Relaxed crystal structures

Y(CO3)2 (I-42d), relaxed in r2SCAN:
{"group": "I-42d", "cell": {"a": 7.811, "c": 6.809}, "sites": [["Y", "4a", 0, 0, 0], ["C", "8d", 0.3127, 0.25, 0.125], ["O", "8d", 0.1482, 0.25, 0.125], ["O", "16e", 0.1058, 0.1436, 0.7291]]}

Sr2Sc2O5 (C2/m), relaxed in r2SCAN:
{"group": "C2/m", "cell": {"a": 11.486, "b": 4.15, "c": 6.101, "beta": 114.1}, "sites": [["Sr", "4i", 0.3861, 0, 0.6888], ["Sc", "4i", 0.1429, 0, 0.8654], ["O", "2a", 0, 0, 0], ["O", "4i", 0.1483, 0, 0.5502], ["O", "4i", 0.3387, 0, 0.0712]]}
